Relaxed structures from a DFT study of Al on As's site in AlAs (F-43m)

They can include metastable forms, forms that only their symmetry keeps from distorting, and reference structures, such as a clean host or a free molecule. Many lattices were held, and may come from another functional. Learned potentials proposed many of the starting structures, and made any amorphous part.

A supercell with the defect (109 Al and 107 As atoms, charge -2), relaxed in r2SCAN:
216
Lattice="0 0 17.0359 0 17.0361 0 -17.0361 0 0" pbc="T T T"
Al -11.349 0.007 -0.001
Al -14.197 2.84 -0.002
Al -8.525 2.831 -0.001
Al -2.837 2.847 0.002
Al -11.358 5.679 -0.002
Al -5.696 5.661 0.012
Al 0 5.705 0
Al -14.224 8.519 0
Al -8.509 8.519 0.003
Al -2.83 8.519 0.01
Al -0.001 11.348 0.01
Al -11.365 11.355 0.002
Al -5.648 11.355 0.003
Al -14.178 14.214 0.012
Al -8.515 14.195 -0.001
Al -2.837 14.167 0.003
Al -5.677 17.034 -0.001
Al -0.001 17.027 0.003
As -15.618 1.42 1.419
As -9.937 1.419 1.419
As -4.258 1.419 1.42
As -12.759 4.24 1.419
As -7.119 4.238 1.421
As -1.42 4.269 1.419
As -15.589 7.071 1.436
As -9.938 7.1 1.419
As -4.293 7.067 1.402
As -12.787 9.938 1.419
As -7.089 9.937 1.42
Al -1.424 9.943 1.414
As -15.585 12.811 1.402
As -9.937 12.776 1.42
As -4.287 12.805 1.441
As -12.756 15.638 1.421
As -7.117 15.636 1.419
As -1.419 15.607 1.42
Al -14.197 0 2.841
Al -8.525 0.007 2.84
Al -11.351 2.833 2.84
Al -5.678 2.84 2.841
Al -0.002 2.849 2.837
Al -14.183 5.665 2.825
Al -8.518 5.679 2.841
Al -2.84 5.705 2.839
Al -11.367 8.52 2.837
Al -5.652 8.518 2.84
Al -0.013 8.53 2.828
Al -2.83 11.348 2.838
Al -14.223 11.358 2.839
Al -8.509 11.355 2.838
Al -11.358 14.196 2.841
Al -5.694 14.212 2.827
Al 0 14.17 2.84
Al -2.837 17.027 2.838
As -12.776 1.421 4.261
As -7.1 1.42 4.262
As -1.42 1.42 4.258
As -15.612 4.259 4.262
As -9.939 4.258 4.261
As -4.257 4.259 4.257
As -12.777 7.094 4.262
As -7.098 7.1 4.257
As -1.403 7.07 4.288
As -15.589 9.921 4.288
As -9.938 9.938 4.258
As -4.292 9.956 4.292
As -12.778 12.775 4.257
As -7.099 12.781 4.264
As -1.438 12.81 4.291
As -15.618 15.616 4.257
As -9.938 15.618 4.262
As -4.263 15.618 4.263
Al -17.034 -0.001 5.678
Al -11.359 -0.001 5.679
Al -5.677 -0.001 5.678
Al -14.199 2.841 5.676
Al -8.517 2.841 5.679
Al -2.841 2.84 5.678
Al -11.359 5.681 5.676
Al -5.675 5.682 5.676
Al -0.013 5.664 5.693
Al -14.182 8.532 5.693
Al -8.518 8.516 5.678
Al -2.84 8.518 5.652
Al -5.696 11.345 5.697
Al -11.358 11.359 5.678
Al 0 11.358 5.652
Al -14.2 14.193 5.676
Al -8.517 14.195 5.678
Al -2.827 14.214 5.696
As -15.614 1.42 7.1
As -9.938 1.42 7.1
As -4.262 1.42 7.1
As -1.421 4.24 7.117
As -12.777 4.259 7.098
As -7.098 4.259 7.098
As -15.614 7.096 7.099
As -9.938 7.096 7.1
As -4.257 7.101 7.098
As -12.758 9.939 7.117
As -7.119 9.936 7.119
As -1.42 9.938 7.088
As -15.619 12.775 7.098
As -9.938 12.78 7.1
As -4.263 12.781 7.1
As -12.778 15.616 7.098
As -7.099 15.617 7.1
As -1.418 15.637 7.119
Al -14.196 -0.001 8.516
Al -8.517 -0.001 8.518
Al -2.841 0.007 8.526
Al -11.358 2.84 8.517
Al -5.679 2.84 8.517
Al 0.001 2.833 8.524
Al -14.199 5.681 8.516
Al -8.517 5.678 8.517
Al -2.841 5.679 8.518
Al -11.351 8.518 8.524
Al -5.678 8.516 8.518
Al -0.002 8.52 8.509
Al -14.197 11.359 8.517
Al -8.525 11.359 8.526
Al -2.837 11.355 8.51
Al -17.034 14.196 8.518
Al -11.359 14.197 8.517
Al -5.677 14.195 8.519
As -12.776 1.42 9.937
As -7.099 1.418 9.938
As -1.419 1.419 9.937
As -15.614 4.257 9.937
As -9.938 4.258 9.938
As -4.262 4.257 9.938
As -12.776 7.096 9.937
As -7.101 7.095 9.937
As -1.42 7.1 9.937
As -15.618 9.938 9.937
As -9.937 9.937 9.937
As -4.258 9.938 9.938
As -12.775 12.78 9.938
As -7.099 12.779 9.939
As -1.419 12.776 9.938
As -15.613 15.619 9.937
As -9.937 15.617 9.938
As -4.261 15.617 9.939
Al -11.358 -0.001 11.358
Al 0.001 0.007 11.351
Al -14.196 2.841 11.358
Al -8.517 2.84 11.358
Al -2.841 2.831 11.351
Al -17.034 5.679 11.358
Al -11.359 5.678 11.358
Al -5.677 5.68 11.358
Al -14.197 8.516 11.358
Al -8.525 8.517 11.351
Al -2.837 8.52 11.367
Al -11.349 11.359 11.351
Al -5.677 11.358 11.36
Al -0.001 11.355 11.367
Al -14.198 14.195 11.358
Al -8.516 14.197 11.36
Al -2.84 14.195 11.36
Al -5.679 17.034 11.36
As -15.613 1.42 12.775
As -9.937 1.419 12.777
As -4.261 1.419 12.776
As -1.418 4.238 12.756
As -12.778 4.26 12.777
As -7.098 4.258 12.776
As -15.618 7.1 12.777
As -9.938 7.095 12.775
As -4.263 7.093 12.775
As -12.756 9.937 12.756
As -7.118 9.938 12.757
As -1.419 9.937 12.787
As -15.611 12.781 12.775
As -9.937 12.779 12.776
As -4.254 12.773 12.78
As -12.776 15.617 12.776
As -7.096 15.614 12.779
As -1.42 15.636 12.757
Al -14.198 -0.001 14.198
Al -17.034 2.84 14.197
Al -11.358 2.84 14.196
Al -5.677 2.839 14.198
Al -14.2 5.682 14.2
Al -8.517 5.679 14.198
Al -2.827 5.661 14.179
Al -11.358 8.516 14.198
Al -5.694 8.53 14.181
Al 0 8.518 14.223
Al -14.179 11.346 14.179
Al -8.516 11.358 14.199
Al -2.836 11.354 14.227
Al -11.357 14.195 14.198
Al -5.673 14.191 14.202
Al -0.012 14.212 14.181
Al -8.515 17.034 14.197
Al -2.84 17.033 14.199
As -12.775 1.42 15.614
As -7.1 1.418 15.614
As -1.419 1.419 15.618
As -15.619 4.259 15.618
As -9.938 4.257 15.614
As -4.263 4.257 15.611
As -12.778 7.101 15.618
As -7.101 7.094 15.612
As -1.437 7.066 15.583
As -9.937 9.937 15.618
As -4.288 9.917 15.589
As -15.584 9.956 15.583
As -12.775 12.781 15.611
As -7.095 12.773 15.62
As -1.399 12.806 15.589
As -15.612 15.619 15.612
As -9.936 15.618 15.614
As -4.255 15.613 15.621

The perfect crystal (AlAs), relaxed in r2SCAN with the lattice held:
{"group": "F-43m", "cell": {"a": 5.679}, "sites": [["Al", "4b", 0, 0, 0.5], ["As", "4d", 0.25, 0.25, 0.75]]}
